Relaxed structures from a DFT study of Rh(acac)(CO)2 adsorbed on Rh(111) precovered with 7.6 O per nm²

They can include metastable forms and reference structures, such as a clean host or a free molecule. Learned potentials proposed many of the starting structures, and made any amorphous part.

A slab (C7H7O16Rh101), relaxed in rev-vdW-DF2 with the first 50 atoms held:
131
Lattice="13.4753 0 0 -6.7377 11.67 0 0 0 25" pbc="T T F"
Rh 0 1.556 6
Rh 2.695 1.556 6
Rh 5.39 1.556 6
Rh 8.085 1.556 6
Rh 10.78 1.556 6
Rh -1.347 3.89 6
Rh 1.348 3.89 6
Rh 4.043 3.89 6
Rh 6.738 3.89 6
Rh 9.433 3.89 6
Rh -2.695 6.224 6
Rh 0 6.224 6
Rh 2.695 6.224 6
Rh 5.39 6.224 6
Rh 8.085 6.224 6
Rh -4.043 8.558 6
Rh -1.347 8.558 6
Rh 1.348 8.558 6
Rh 4.043 8.558 6
Rh 6.738 8.558 6
Rh -5.39 10.892 6
Rh -2.695 10.892 6
Rh 0 10.892 6
Rh 2.695 10.892 6
Rh 5.39 10.892 6
Rh 1.348 0.778 8.2
Rh 4.043 0.778 8.2
Rh 6.738 0.778 8.2
Rh 9.433 0.778 8.2
Rh 12.128 0.778 8.2
Rh 0 3.112 8.2
Rh 2.695 3.112 8.2
Rh 5.39 3.112 8.2
Rh 8.085 3.112 8.2
Rh 10.78 3.112 8.2
Rh -1.347 5.446 8.2
Rh 1.348 5.446 8.2
Rh 4.043 5.446 8.2
Rh 6.738 5.446 8.2
Rh 9.433 5.446 8.2
Rh -2.695 7.78 8.2
Rh 0 7.78 8.2
Rh 2.695 7.78 8.2
Rh 5.39 7.78 8.2
Rh 8.085 7.78 8.2
Rh -4.043 10.114 8.2
Rh -1.347 10.114 8.2
Rh 1.348 10.114 8.2
Rh 4.043 10.114 8.2
Rh 6.738 10.114 8.2
Rh 9.443 2.336 10.332
Rh -2.689 4.665 10.342
Rh 2.685 4.668 10.338
Rh -1.342 7.006 10.332
Rh 1.358 6.995 10.341
Rh 2.698 9.328 10.332
Rh 2.703 0.011 10.368
Rh 10.786 0.005 10.372
Rh -1.341 2.33 10.36
Rh 1.348 2.326 10.366
Rh 4.037 2.338 10.395
Rh 6.736 2.337 10.364
Rh 5.38 4.649 10.352
Rh -0.008 4.676 10.441
Rh 8.101 4.672 10.374
Rh -4.035 7.005 10.403
Rh 4.058 7.015 10.402
Rh 6.726 7.001 10.355
Rh -5.396 9.349 10.359
Rh -2.699 9.343 10.39
Rh 0.007 9.336 10.401
Rh 5.401 9.331 10.385
Rh 6.726 11.646 10.413
Rh -1.338 11.661 10.38
Rh 1.352 11.66 10.376
Rh 8.049 1.538 12.515
Rh -1.33 8.593 12.537
Rh 1.374 8.568 12.545
Rh 2.683 10.867 12.46
Rh -0.034 1.522 12.604
Rh 5.47 1.569 12.558
Rh 6.727 3.833 12.561
Rh 1.342 3.891 12.56
Rh 9.419 3.915 12.635
Rh -2.711 6.245 12.616
Rh 5.412 6.2 12.632
Rh 8.089 6.215 12.636
Rh 2.699 6.255 12.629
Rh -4.047 8.548 12.63
Rh 6.719 8.565 12.59
Rh 10.771 1.522 12.653
Rh -1.287 3.892 12.692
Rh 4.046 3.887 12.681
Rh 0.033 6.208 12.679
Rh 4.097 8.537 12.711
Rh -5.392 10.876 12.666
Rh -2.578 10.885 12.671
Rh 2.722 1.548 12.837
Rh 0.102 10.869 12.753
Rh 5.36 10.861 12.774
O 9.295 2.279 13.799
O 6.784 5.305 13.848
O -1.367 7.132 13.816
O 8.026 7.799 13.849
O 1.241 0.743 13.895
O 4.279 0.794 13.907
O -1.317 2.295 13.886
O 2.601 3.23 13.89
O -2.711 4.709 13.853
O 4.036 5.488 13.861
O 1.39 7.09 13.862
O -3.961 10.086 13.854
C 4.338 8.371 14.666
C 5.314 11.045 14.744
Rh 3.475 10.179 14.775
C 0.309 11.053 14.979
H -0.727 11.357 15.176
C 8.007 0.397 15.456
H 6.573 2.014 15.467
O 4.731 7.694 15.538
C 0.605 9.719 15.504
O 9.248 0.206 15.577
O 1.773 9.253 15.605
H -1.48 9.173 15.671
O 5.937 11.409 15.667
C 7.447 1.663 16.035
H -0.306 7.846 16.007
H 8.219 2.438 16.08
C -0.506 8.918 16.108
H 7.104 1.437 17.06
H -0.538 9.165 17.184

A slab (C7H7O16Rh101), relaxed in rev-vdW-DF2 with the first 50 atoms held:
131
Lattice="13.4753 0 0 -6.7377 11.67 0 0 0 25" pbc="T T F"
Rh 0 1.556 6
Rh 2.695 1.556 6
Rh 5.39 1.556 6
Rh 8.085 1.556 6
Rh 10.78 1.556 6
Rh -1.347 3.89 6
Rh 1.348 3.89 6
Rh 4.043 3.89 6
Rh 6.738 3.89 6
Rh 9.433 3.89 6
Rh -2.695 6.224 6
Rh 0 6.224 6
Rh 2.695 6.224 6
Rh 5.39 6.224 6
Rh 8.085 6.224 6
Rh -4.043 8.558 6
Rh -1.347 8.558 6
Rh 1.348 8.558 6
Rh 4.043 8.558 6
Rh 6.738 8.558 6
Rh -5.39 10.892 6
Rh -2.695 10.892 6
Rh 0 10.892 6
Rh 2.695 10.892 6
Rh 5.39 10.892 6
Rh 1.348 0.778 8.2
Rh 4.043 0.778 8.2
Rh 6.738 0.778 8.2
Rh 9.433 0.778 8.2
Rh 12.128 0.778 8.2
Rh 0 3.112 8.2
Rh 2.695 3.112 8.2
Rh 5.39 3.112 8.2
Rh 8.085 3.112 8.2
Rh 10.78 3.112 8.2
Rh -1.347 5.446 8.2
Rh 1.348 5.446 8.2
Rh 4.043 5.446 8.2
Rh 6.738 5.446 8.2
Rh 9.433 5.446 8.2
Rh -2.695 7.78 8.2
Rh 0 7.78 8.2
Rh 2.695 7.78 8.2
Rh 5.39 7.78 8.2
Rh 8.085 7.78 8.2
Rh -4.043 10.114 8.2
Rh -1.347 10.114 8.2
Rh 1.348 10.114 8.2
Rh 4.043 10.114 8.2
Rh 6.738 10.114 8.2
Rh -1.337 2.324 10.339
Rh 9.438 2.344 10.345
Rh 2.693 4.666 10.335
Rh -1.346 6.999 10.347
Rh 2.7 9.336 10.325
Rh 2.697 0.011 10.371
Rh 8.083 0.001 10.376
Rh 10.789 0.013 10.368
Rh 1.354 2.334 10.412
Rh 4.039 2.338 10.387
Rh 6.738 2.333 10.367
Rh -2.687 4.668 10.375
Rh 0.008 4.664 10.385
Rh 5.381 4.653 10.352
Rh 8.087 4.676 10.355
Rh -4.046 7.017 10.393
Rh 1.36 7 10.367
Rh 4.048 7.009 10.421
Rh 6.727 6.999 10.381
Rh -2.693 9.339 10.392
Rh 0.004 9.342 10.394
Rh 5.395 9.329 10.385
Rh -5.4 9.352 10.357
Rh -1.343 11.66 10.373
Rh 6.722 11.654 10.423
Rh 2.679 10.891 12.446
Rh 8.063 1.549 12.525
Rh -1.33 3.859 12.54
Rh -1.315 8.559 12.544
Rh 1.384 8.597 12.505
Rh -0.061 1.547 12.628
Rh 5.471 1.553 12.551
Rh 6.694 3.817 12.568
Rh 9.438 3.883 12.607
Rh -2.641 6.224 12.637
Rh 5.412 6.213 12.614
Rh -0.041 6.258 12.605
Rh -4.045 8.575 12.632
Rh 6.703 8.584 12.575
Rh 10.769 1.547 12.668
Rh 1.325 3.931 12.679
Rh 4.057 3.875 12.68
Rh 2.644 6.278 12.667
Rh 4.065 8.516 12.695
Rh -5.406 10.882 12.678
Rh -2.581 10.867 12.664
Rh 0.083 10.869 12.736
Rh 2.718 1.53 12.814
Rh 8.125 6.19 12.778
Rh 5.341 10.866 12.762
O 9.307 2.286 13.837
O 4.042 5.502 13.832
O 1.225 0.753 13.889
O 4.266 0.782 13.889
O -1.343 2.424 13.886
O 2.681 3.158 13.892
O 6.706 5.291 13.852
O 9.566 5.377 13.904
O 1.252 5.531 13.89
O -1.337 7.113 13.89
O 7.999 7.873 13.851
O -3.965 10.101 13.864
C 4.325 8.349 14.642
Rh 3.419 10.132 14.748
C 5.218 11.058 14.744
C 0.239 11.027 14.957
H -0.788 11.348 15.172
O 1.641 9.111 15.34
C 0.498 9.655 15.387
C 7.952 0.336 15.468
H 6.536 1.967 15.489
O 4.737 7.697 15.525
O 9.186 0.116 15.61
H -1.588 9.174 15.693
O 5.83 11.471 15.655
C 7.411 1.61 16.049
H -0.437 7.824 16.017
H 8.192 2.376 16.087
C -0.596 8.905 16.081
H 7.077 1.391 17.079
H -0.558 9.204 17.144

A slab (C7H7O16Rh101), relaxed in rev-vdW-DF2 with the first 50 atoms held:
131
Lattice="13.4753 0 0 -6.7377 11.67 0 0 0 25" pbc="T T F"
Rh 0 1.556 6
Rh 2.695 1.556 6
Rh 5.39 1.556 6
Rh 8.085 1.556 6
Rh 10.78 1.556 6
Rh -1.347 3.89 6
Rh 1.348 3.89 6
Rh 4.043 3.89 6
Rh 6.738 3.89 6
Rh 9.433 3.89 6
Rh -2.695 6.224 6
Rh 0 6.224 6
Rh 2.695 6.224 6
Rh 5.39 6.224 6
Rh 8.085 6.224 6
Rh -4.043 8.558 6
Rh -1.347 8.558 6
Rh 1.348 8.558 6
Rh 4.043 8.558 6
Rh 6.738 8.558 6
Rh -5.39 10.892 6
Rh -2.695 10.892 6
Rh 0 10.892 6
Rh 2.695 10.892 6
Rh 5.39 10.892 6
Rh 1.348 0.778 8.2
Rh 4.043 0.778 8.2
Rh 6.738 0.778 8.2
Rh 9.433 0.778 8.2
Rh 12.128 0.778 8.2
Rh 0 3.112 8.2
Rh 2.695 3.112 8.2
Rh 5.39 3.112 8.2
Rh 8.085 3.112 8.2
Rh 10.78 3.112 8.2
Rh -1.347 5.446 8.2
Rh 1.348 5.446 8.2
Rh 4.043 5.446 8.2
Rh 6.738 5.446 8.2
Rh 9.433 5.446 8.2
Rh -2.695 7.78 8.2
Rh 0 7.78 8.2
Rh 2.695 7.78 8.2
Rh 5.39 7.78 8.2
Rh 8.085 7.78 8.2
Rh -4.043 10.114 8.2
Rh -1.347 10.114 8.2
Rh 1.348 10.114 8.2
Rh 4.043 10.114 8.2
Rh 6.738 10.114 8.2
Rh 2.696 4.673 10.329
Rh 5.386 4.667 10.329
Rh 1.339 6.993 10.343
Rh 2.699 9.327 10.334
Rh -2.696 9.351 10.343
Rh 10.783 0.011 10.368
Rh -1.347 2.336 10.375
Rh 1.353 2.319 10.389
Rh 4.031 2.339 10.389
Rh 6.726 2.323 10.364
Rh 9.436 2.342 10.351
Rh 0.005 4.66 10.375
Rh 8.077 4.666 10.363
Rh 10.781 4.66 10.354
Rh -4.037 7.012 10.398
Rh -1.361 7.001 10.382
Rh 4.048 7.005 10.449
Rh 6.743 7.003 10.366
Rh -5.389 9.342 10.37
Rh 0.002 9.335 10.392
Rh 5.4 9.33 10.407
Rh -4.042 11.66 10.359
Rh -1.332 11.661 10.354
Rh 1.349 11.658 10.376
Rh 6.713 11.659 10.39
Rh 5.436 1.506 12.545
Rh 8.048 1.534 12.535
Rh 6.706 3.835 12.527
Rh 1.395 3.875 12.525
Rh -1.341 8.581 12.518
Rh 1.355 8.554 12.525
Rh 2.685 10.873 12.454
Rh -0.004 1.566 12.624
Rh 10.768 1.58 12.649
Rh 8.114 6.232 12.616
Rh -0.016 6.251 12.618
Rh 6.735 8.578 12.632
Rh -5.456 10.933 12.636
Rh 2.745 1.516 12.681
Rh 4.029 3.842 12.658
Rh -1.277 3.903 12.67
Rh 9.366 3.894 12.657
Rh -2.696 6.184 12.691
Rh 2.693 6.223 12.693
Rh 5.379 6.195 12.659
Rh 4.045 8.521 12.742
Rh -3.997 8.601 12.682
Rh -2.604 10.892 12.682
Rh 0.131 10.865 12.752
Rh 5.295 10.89 12.81
O 9.31 2.281 13.834
O 5.472 4.548 13.849
O 6.741 6.997 13.837
O 1.333 0.813 13.898
O 4.187 0.816 13.909
O -1.327 2.333 13.889
O 2.614 4.58 13.872
O 9.382 5.444 13.919
O -1.288 5.468 13.918
O 1.314 7.111 13.855
O -2.555 9.291 13.891
O -5.408 9.381 13.857
C 4.198 8.314 14.686
Rh 3.439 10.179 14.782
C 5.293 11.054 14.767
C 0.271 10.967 14.998
H -0.775 11.237 15.188
C 7.939 0.344 15.462
H 6.434 1.896 15.47
C 0.61 9.644 15.521
O 9.186 0.194 15.582
O 4.468 7.585 15.563
O 1.798 9.23 15.636
O 5.919 11.4 15.693
H -1.455 9.04 15.779
H -0.232 7.712 15.87
C 7.343 1.605 16.016
H 8.081 2.415 16.008
C -0.449 8.762 16.109
H 7.049 1.403 17.062
H -0.391 8.87 17.206

A slab (C7H7O16Rh101), relaxed in rev-vdW-DF2 with the first 50 atoms held:
131
Lattice="13.4753 0 0 -6.7377 11.67 0 0 0 25" pbc="T T F"
Rh 0 1.556 6
Rh 2.695 1.556 6
Rh 5.39 1.556 6
Rh 8.085 1.556 6
Rh 10.78 1.556 6
Rh -1.347 3.89 6
Rh 1.348 3.89 6
Rh 4.043 3.89 6
Rh 6.738 3.89 6
Rh 9.433 3.89 6
Rh -2.695 6.224 6
Rh 0 6.224 6
Rh 2.695 6.224 6
Rh 5.39 6.224 6
Rh 8.085 6.224 6
Rh -4.043 8.558 6
Rh -1.347 8.558 6
Rh 1.348 8.558 6
Rh 4.043 8.558 6
Rh 6.738 8.558 6
Rh -5.39 10.892 6
Rh -2.695 10.892 6
Rh 0 10.892 6
Rh 2.695 10.892 6
Rh 5.39 10.892 6
Rh 1.348 0.778 8.2
Rh 4.043 0.778 8.2
Rh 6.738 0.778 8.2
Rh 9.433 0.778 8.2
Rh 12.128 0.778 8.2
Rh 0 3.112 8.2
Rh 2.695 3.112 8.2
Rh 5.39 3.112 8.2
Rh 8.085 3.112 8.2
Rh 10.78 3.112 8.2
Rh -1.347 5.446 8.2
Rh 1.348 5.446 8.2
Rh 4.043 5.446 8.2
Rh 6.738 5.446 8.2
Rh 9.433 5.446 8.2
Rh -2.695 7.78 8.2
Rh 0 7.78 8.2
Rh 2.695 7.78 8.2
Rh 5.39 7.78 8.2
Rh 8.085 7.78 8.2
Rh -4.043 10.114 8.2
Rh -1.347 10.114 8.2
Rh 1.348 10.114 8.2
Rh 4.043 10.114 8.2
Rh 6.738 10.114 8.2
Rh 9.432 2.334 10.347
Rh -1.343 7 10.32
Rh 2.694 9.327 10.335
Rh 2.7 0.012 10.371
Rh 10.792 0.004 10.363
Rh -1.33 2.332 10.366
Rh 1.359 2.34 10.371
Rh 4.035 2.337 10.388
Rh 6.731 2.322 10.368
Rh -2.688 4.671 10.378
Rh 0.003 4.676 10.393
Rh 2.698 4.668 10.393
Rh 5.393 4.656 10.368
Rh 8.085 4.667 10.359
Rh -4.046 7.011 10.381
Rh 1.347 6.991 10.367
Rh 4.046 7.02 10.361
Rh 6.73 6.996 10.37
Rh -2.695 9.346 10.393
Rh 0.001 9.342 10.402
Rh 5.398 9.338 10.39
Rh -5.397 9.35 10.354
Rh -1.344 11.667 10.406
Rh 1.348 11.662 10.35
Rh 6.73 11.652 10.39
Rh 2.688 10.916 12.439
Rh -0.012 1.517 12.534
Rh 8.106 1.49 12.5
Rh 5.382 6.249 12.529
Rh -2.659 6.263 12.539
Rh -1.338 8.56 12.544
Rh 1.362 8.582 12.534
Rh 5.465 1.53 12.619
Rh 10.768 1.55 12.552
Rh 1.302 3.913 12.615
Rh 6.84 3.877 12.612
Rh 8.083 6.187 12.636
Rh 2.708 6.276 12.644
Rh -4.08 8.52 12.626
Rh 6.71 8.534 12.571
Rh -1.358 3.835 12.651
Rh 9.459 3.885 12.658
Rh 4.08 8.582 12.71
Rh -2.62 10.848 12.662
Rh -5.427 10.872 12.681
Rh 0.088 10.87 12.726
Rh 4.085 3.918 12.802
Rh 5.357 10.915 12.759
Rh 2.709 1.54 12.873
Rh 0.002 6.229 12.915
O -3.995 10.055 13.85
O 4.216 0.693 13.909
O 1.175 0.777 13.891
O 10.759 3.011 13.902
O 5.558 3.076 13.876
O 2.607 3.208 13.913
O 8.124 4.663 13.928
O 4.127 5.592 13.876
O -1.526 7.141 13.903
O 1.463 7.187 13.909
O 7.994 7.754 13.863
O -0.038 4.514 13.953
C 4.348 8.444 14.67
Rh 3.51 10.27 14.739
C 5.355 11.158 14.707
C 0.404 11.281 14.935
H -0.615 11.635 15.135
C 8.153 0.617 15.313
O 9.397 0.383 15.404
H 6.716 2.237 15.493
O 4.755 7.776 15.542
C 0.649 9.95 15.48
O 1.799 9.44 15.608
H -1.458 9.481 15.621
H 8.447 2.705 15.717
O 5.927 11.54 15.655
C 7.692 1.925 15.882
H -0.339 8.107 15.958
C -0.499 9.186 16.067
H 7.593 1.782 16.974
H -0.534 9.421 17.145

A slab (C7H7O16Rh101), relaxed in rev-vdW-DF2 with the first 50 atoms held:
131
Lattice="13.4753 0 0 -6.7377 11.67 0 0 0 25" pbc="T T F"
Rh 0 1.556 6
Rh 2.695 1.556 6
Rh 5.39 1.556 6
Rh 8.085 1.556 6
Rh 10.78 1.556 6
Rh -1.347 3.89 6
Rh 1.348 3.89 6
Rh 4.043 3.89 6
Rh 6.738 3.89 6
Rh 9.433 3.89 6
Rh -2.695 6.224 6
Rh 0 6.224 6
Rh 2.695 6.224 6
Rh 5.39 6.224 6
Rh 8.085 6.224 6
Rh -4.043 8.558 6
Rh -1.347 8.558 6
Rh 1.348 8.558 6
Rh 4.043 8.558 6
Rh 6.738 8.558 6
Rh -5.39 10.892 6
Rh -2.695 10.892 6
Rh 0 10.892 6
Rh 2.695 10.892 6
Rh 5.39 10.892 6
Rh 1.348 0.778 8.2
Rh 4.043 0.778 8.2
Rh 6.738 0.778 8.2
Rh 9.433 0.778 8.2
Rh 12.128 0.778 8.2
Rh 0 3.112 8.2
Rh 2.695 3.112 8.2
Rh 5.39 3.112 8.2
Rh 8.085 3.112 8.2
Rh 10.78 3.112 8.2
Rh -1.347 5.446 8.2
Rh 1.348 5.446 8.2
Rh 4.043 5.446 8.2
Rh 6.738 5.446 8.2
Rh 9.433 5.446 8.2
Rh -2.695 7.78 8.2
Rh 0 7.78 8.2
Rh 2.695 7.78 8.2
Rh 5.39 7.78 8.2
Rh 8.085 7.78 8.2
Rh -4.043 10.114 8.2
Rh -1.347 10.114 8.2
Rh 1.348 10.114 8.2
Rh 4.043 10.114 8.2
Rh 6.738 10.114 8.2
Rh 4.047 2.333 10.311
Rh 9.437 2.337 10.332
Rh 8.09 4.679 10.336
Rh 5.382 9.338 10.336
Rh 0.006 0.01 10.374
Rh 2.69 0 10.373
Rh 5.385 0.002 10.39
Rh 8.074 0.011 10.368
Rh 1.355 2.342 10.372
Rh 6.738 2.338 10.411
Rh 12.116 2.33 10.355
Rh -2.695 4.672 10.383
Rh -0.007 4.679 10.362
Rh 2.699 4.655 10.373
Rh 5.397 4.671 10.411
Rh -1.344 6.987 10.367
Rh 1.354 7.016 10.363
Rh 4.033 6.988 10.376
Rh 6.735 7.019 10.364
Rh 9.422 7.005 10.39
Rh -2.689 9.327 10.361
Rh -0.013 9.338 10.361
Rh 2.69 9.339 10.4
Rh 8.081 9.328 10.392
Rh 4.042 11.653 10.367
Rh 10.81 1.525 12.547
Rh 5.39 1.508 12.592
Rh 0.002 1.581 12.552
Rh 2.711 1.573 12.586
Rh 4.056 3.828 12.581
Rh -1.417 3.88 12.609
Rh 9.486 3.911 12.604
Rh -2.721 6.132 12.598
Rh 2.718 6.183 12.568
Rh 8.059 6.263 12.589
Rh 3.996 8.531 12.563
Rh -2.651 10.871 12.573
Rh -0.055 10.926 12.611
Rh 5.397 10.928 12.552
Rh -5.37 10.981 12.649
Rh 8.091 1.566 12.695
Rh 1.34 3.866 12.659
Rh 6.767 3.889 12.655
Rh 0.009 6.186 12.685
Rh 5.313 6.2 12.652
Rh -4.101 8.528 12.677
Rh -1.38 8.532 12.676
Rh 1.372 8.574 12.654
Rh 6.714 8.583 12.708
Rh 2.763 10.866 12.655
O 6.747 5.491 13.836
O 1.281 10.185 13.832
O 6.672 10.23 13.847
O 9.557 0.793 13.856
O 4.071 2.297 13.858
O -0.113 3.058 13.858
O 8.18 3.169 13.869
O 1.464 5.442 13.874
O -2.763 7.631 13.856
O 0.008 7.781 13.855
O 5.228 7.795 13.928
O -3.967 10.19 13.855
H 8.747 5.576 15.791
H 13.056 0.037 16.189
O 3.598 4.708 16.177
C 4.002 5.782 16.199
H -3.671 6.982 16.174
Rh 4.722 7.502 16.285
C 2.998 8.226 16.334
H -4.647 9.112 16.348
H -5.399 11.341 16.285
C 7.678 7.317 16.426
O 1.946 8.673 16.425
C 7.817 8.711 16.405
C 8.896 6.437 16.459
O 6.562 6.677 16.457
O 5.514 9.354 16.541
C 6.768 9.638 16.521
C -6.391 11.098 16.686
H 9.022 6.037 17.478
H -6.404 11.35 17.759

A slab (C7H7O16Rh101), relaxed in rev-vdW-DF2 with the first 50 atoms held:
131
Lattice="13.4753 0 0 -6.7377 11.67 0 0 0 25" pbc="T T F"
Rh 0 1.556 6
Rh 2.695 1.556 6
Rh 5.39 1.556 6
Rh 8.085 1.556 6
Rh 10.78 1.556 6
Rh -1.348 3.89 6
Rh 1.348 3.89 6
Rh 4.043 3.89 6
Rh 6.738 3.89 6
Rh 9.433 3.89 6
Rh -2.695 6.224 6
Rh 0 6.224 6
Rh 2.695 6.224 6
Rh 5.39 6.224 6
Rh 8.085 6.224 6
Rh -4.043 8.558 6
Rh -1.348 8.558 6
Rh 1.348 8.558 6
Rh 4.043 8.558 6
Rh 6.738 8.558 6
Rh -5.39 10.892 6
Rh -2.695 10.892 6
Rh 0 10.892 6
Rh 2.695 10.892 6
Rh 5.39 10.892 6
Rh 1.348 0.778 8.2
Rh 4.043 0.778 8.2
Rh 6.738 0.778 8.2
Rh 9.433 0.778 8.2
Rh 12.128 0.778 8.2
Rh 0 3.112 8.2
Rh 2.695 3.112 8.2
Rh 5.39 3.112 8.2
Rh 8.085 3.112 8.2
Rh 10.78 3.112 8.2
Rh -1.348 5.446 8.2
Rh 1.348 5.446 8.2
Rh 4.043 5.446 8.2
Rh 6.738 5.446 8.2
Rh 9.433 5.446 8.2
Rh -2.695 7.78 8.2
Rh 0 7.78 8.2
Rh 2.695 7.78 8.2
Rh 5.39 7.78 8.2
Rh 8.085 7.78 8.2
Rh -4.043 10.114 8.2
Rh -1.348 10.114 8.2
Rh 1.348 10.114 8.2
Rh 4.043 10.114 8.2
Rh 6.738 10.114 8.2
Rh 4.047 2.333 10.311
Rh 9.437 2.337 10.332
Rh 8.09 4.679 10.336
Rh 5.383 9.338 10.336
Rh 0.007 0.01 10.373
Rh 2.69 0 10.373
Rh 5.385 0.002 10.39
Rh 8.074 0.011 10.368
Rh 1.356 2.343 10.371
Rh 6.738 2.338 10.411
Rh 12.116 2.33 10.354
Rh -2.695 4.672 10.383
Rh -0.007 4.679 10.362
Rh 2.699 4.655 10.373
Rh 5.397 4.671 10.411
Rh -1.344 6.987 10.366
Rh 1.354 7.016 10.362
Rh 4.033 6.988 10.375
Rh 6.736 7.019 10.364
Rh 9.422 7.005 10.39
Rh -2.689 9.327 10.361
Rh -0.013 9.338 10.36
Rh 2.69 9.339 10.4
Rh 8.081 9.328 10.392
Rh 4.042 11.653 10.367
Rh 10.81 1.525 12.547
Rh 5.39 1.508 12.592
Rh 0.002 1.582 12.551
Rh 2.711 1.573 12.585
Rh 4.056 3.828 12.581
Rh -1.417 3.88 12.608
Rh 9.486 3.911 12.604
Rh -2.721 6.132 12.598
Rh 2.718 6.183 12.568
Rh 8.059 6.263 12.589
Rh 3.996 8.531 12.562
Rh -2.651 10.871 12.572
Rh -0.055 10.926 12.611
Rh 5.398 10.928 12.551
Rh -5.37 10.982 12.649
Rh 8.091 1.566 12.695
Rh 1.34 3.866 12.659
Rh 6.767 3.89 12.656
Rh 0.01 6.186 12.685
Rh 5.314 6.2 12.652
Rh -4.101 8.528 12.676
Rh -1.38 8.533 12.675
Rh 1.372 8.574 12.653
Rh 6.714 8.584 12.706
Rh 2.763 10.866 12.655
O 6.748 5.492 13.837
O 1.281 10.185 13.832
O 6.672 10.231 13.847
O 9.557 0.793 13.856
O 4.071 2.297 13.858
O -0.113 3.058 13.858
O 8.18 3.169 13.868
O 1.464 5.442 13.874
O -2.762 7.632 13.855
O 0.008 7.781 13.854
O 5.228 7.796 13.927
O -3.967 10.19 13.854
H 8.784 5.684 15.787
H 12.96 0.075 16.167
O 3.638 4.695 16.171
C 4.023 5.776 16.195
H -3.67 7.1 16.218
Rh 4.71 7.51 16.28
C 2.972 8.199 16.326
H -5.489 11.419 16.303
C 7.669 7.388 16.44
O 1.911 8.626 16.415
C 7.779 8.784 16.427
H -4.693 9.206 16.38
C 8.904 6.533 16.476
O 6.566 6.724 16.457
O 5.461 9.379 16.534
C 6.709 9.69 16.526
C 6.991 11.158 16.685
H 9.02 6.113 17.488
H -6.525 11.418 17.755

A slab (C7H7O16Rh101, net moment 0.1 μB), relaxed in rev-vdW-DF2 with the first 50 atoms held:
131
Lattice="13.4753 0 0 -6.7377 11.67 0 0 0 27.5" pbc="T T F"
Rh 0 1.556 6
Rh 2.695 1.556 6
Rh 5.39 1.556 6
Rh 8.085 1.556 6
Rh 10.78 1.556 6
Rh -1.347 3.89 6
Rh 1.348 3.89 6
Rh 4.043 3.89 6
Rh 6.738 3.89 6
Rh 9.433 3.89 6
Rh -2.695 6.224 6
Rh 0 6.224 6
Rh 2.695 6.224 6
Rh 5.39 6.224 6
Rh 8.085 6.224 6
Rh -4.043 8.558 6
Rh -1.347 8.558 6
Rh 1.348 8.558 6
Rh 4.043 8.558 6
Rh 6.738 8.558 6
Rh -5.39 10.892 6
Rh -2.695 10.892 6
Rh 0 10.892 6
Rh 2.695 10.892 6
Rh 5.39 10.892 6
Rh 1.348 0.778 8.2
Rh 4.043 0.778 8.2
Rh 6.738 0.778 8.2
Rh 9.433 0.778 8.2
Rh 12.128 0.778 8.2
Rh 0 3.112 8.2
Rh 2.695 3.112 8.2
Rh 5.39 3.112 8.2
Rh 8.085 3.112 8.2
Rh 10.78 3.112 8.2
Rh -1.347 5.446 8.2
Rh 1.348 5.446 8.2
Rh 4.043 5.446 8.2
Rh 6.738 5.446 8.2
Rh 9.433 5.446 8.2
Rh -2.695 7.78 8.2
Rh 0 7.78 8.2
Rh 2.695 7.78 8.2
Rh 5.39 7.78 8.2
Rh 8.085 7.78 8.2
Rh -4.043 10.114 8.2
Rh -1.347 10.114 8.2
Rh 1.348 10.114 8.2
Rh 4.043 10.114 8.2
Rh 6.738 10.114 8.2
Rh 4.046 2.333 10.312
Rh 9.436 2.337 10.332
Rh 8.09 4.68 10.338
Rh 5.381 9.337 10.338
Rh 0.006 0.009 10.375
Rh 2.689 0 10.375
Rh 5.385 0.002 10.389
Rh 8.074 0.011 10.369
Rh 1.355 2.342 10.371
Rh 6.738 2.34 10.412
Rh 12.115 2.33 10.354
Rh -2.695 4.672 10.381
Rh -0.008 4.678 10.361
Rh 2.7 4.656 10.374
Rh 5.396 4.668 10.409
Rh -1.344 6.987 10.366
Rh 1.355 7.015 10.364
Rh 4.033 6.989 10.381
Rh 6.734 7.017 10.367
Rh 9.42 7.005 10.39
Rh -2.69 9.327 10.359
Rh -0.013 9.337 10.362
Rh 2.689 9.34 10.393
Rh 8.081 9.329 10.391
Rh 4.043 11.652 10.369
Rh 10.811 1.525 12.547
Rh 5.39 1.507 12.591
Rh 0.003 1.579 12.553
Rh 2.711 1.572 12.585
Rh 4.056 3.83 12.583
Rh -1.419 3.88 12.609
Rh 9.486 3.91 12.604
Rh -2.722 6.13 12.597
Rh 2.713 6.179 12.573
Rh 8.059 6.261 12.594
Rh 3.998 8.535 12.578
Rh -2.648 10.871 12.57
Rh -0.054 10.925 12.612
Rh 5.402 10.928 12.561
Rh -5.378 10.977 12.65
Rh 8.09 1.566 12.694
Rh 1.337 3.863 12.656
Rh 6.765 3.896 12.662
Rh 0.008 6.184 12.685
Rh 5.316 6.197 12.668
Rh -4.101 8.526 12.67
Rh -1.381 8.531 12.675
Rh 1.378 8.574 12.655
Rh 6.715 8.587 12.712
Rh 2.762 10.865 12.657
O 0.009 7.781 13.849
O -3.965 10.187 13.845
O 1.282 10.182 13.835
O 9.555 0.793 13.853
O 4.071 2.299 13.857
O -0.115 3.057 13.855
O 8.18 3.167 13.866
O 1.458 5.434 13.871
O 6.755 5.494 13.853
O -2.764 7.629 13.854
O 5.26 7.805 13.874
O 6.67 10.231 13.868
H 9.446 6.851 15.885
H 8.009 5.786 16.045
H -4.595 9.1 15.984
H -4.863 11.403 15.957
H 0.154 0.204 16.12
C 8.668 6.495 16.571
C -5.718 11.438 16.642
C 8.081 8.94 16.706
C 7.841 7.622 17.122
C 7.388 10.074 17.156
H 9.134 5.946 17.402
H 1.25 0.427 17.492
O 6.946 7.256 17.972
O 6.427 10.074 18.011
Rh 5.659 8.462 18.964
C 4.938 6.994 19.839
C 4.471 9.554 19.876
O 4.493 6.08 20.375
O 3.744 10.242 20.441
